Relaxed surfaces of Sc3MgAg4 (P4/mmm)

Miller indices refer to the conventional cell with roughly a = 3.4 Å, c = 13.6 Å. A slab's termination, or an adsorbate's site, needn't be the most stable one. Unless it was free, the lattice is the bulk crystal's, which may come from another functional.

A (001) slab with Mg beyond the crystal's formula (Ag4Mg2Sc3), relaxed in r2SCAN:
9
Lattice="3.3903 0 0 0 3.3903 0 0 0 28.4793" pbc="T T F"
Mg 0 0 7.534
Ag 1.695 1.695 9.031
Sc 0 0 10.787
Ag 1.695 1.695 12.508
Sc 0 0 14.24
Ag 1.695 1.695 15.972
Sc 0 0 17.692
Ag 1.695 1.695 19.448
Mg 0 0 20.945

A (001) slab with Ag2Mg2Sc beyond the crystal's formula (Ag6Mg3Sc4), relaxed in r2SCAN:
13
Lattice="3.3903 0 0 0 3.3903 0 0 0 35.3688" pbc="T T F"
Mg 0 0 7.653
Ag 1.695 1.695 9.148
Sc 0 0 10.896
Ag 1.695 1.695 12.622
Sc 0 0 14.339
Ag 1.695 1.695 16.031
Mg 0 0 17.684
Ag 1.695 1.695 19.338
Sc 0 0 21.03
Ag 1.695 1.695 22.747
Sc 0 0 24.473
Ag 1.695 1.695 26.221
Mg 0 0 27.716

A (001) slab with Mg3 beyond the crystal's formula (Ag4Mg4Sc3), relaxed in r2SCAN:
11
Lattice="3.3903 0 0 0 3.3903 0 0 0 31.7841" pbc="T T F"
Mg 1.695 1.695 7.202
Mg 0 0 9.185
Ag 1.695 1.695 10.741
Sc 0 0 12.468
Ag 1.695 1.695 14.151
Sc 0 0 15.892
Ag 1.695 1.695 17.633
Sc 0 0 19.316
Ag 1.695 1.695 21.043
Mg 0 0 22.599
Mg 1.695 1.695 24.582

A (001) slab with Ag2Mg2Sc3 beyond the crystal's formula (Ag6Mg3Sc6), relaxed in r2SCAN:
15
Lattice="3.3903 0 0 0 3.3903 0 0 0 38.7538" pbc="T T F"
Mg 1.695 1.695 7.031
Sc 0 0 9.131
Ag 1.695 1.695 10.825
Sc 0 0 12.581
Ag 1.695 1.695 14.317
Sc 0 0 16.026
Ag 1.695 1.695 17.721
Mg 0 0 19.377
Ag 1.695 1.695 21.032
Sc 0 0 22.727
Ag 1.695 1.695 24.437
Sc 0 0 26.173
Ag 1.695 1.695 27.929
Sc 0 0 29.622
Mg 1.695 1.695 31.723

A (001) slab with Ag2Mg3 beyond the crystal's formula (Ag6Mg4Sc3), relaxed in r2SCAN:
13
Lattice="3.3903 0 0 0 3.3903 0 0 0 35.169" pbc="T T F"
Mg 0 0 7.649
Ag 1.695 1.695 9.115
Mg 0 0 10.802
Ag 1.695 1.695 12.422
Sc 0 0 14.143
Ag 1.695 1.695 15.836
Sc 0 0 17.585
Ag 1.695 1.695 19.333
Sc 0 0 21.026
Ag 1.695 1.695 22.747
Mg 0 0 24.367
Ag 1.695 1.695 26.054
Mg 0 0 27.52
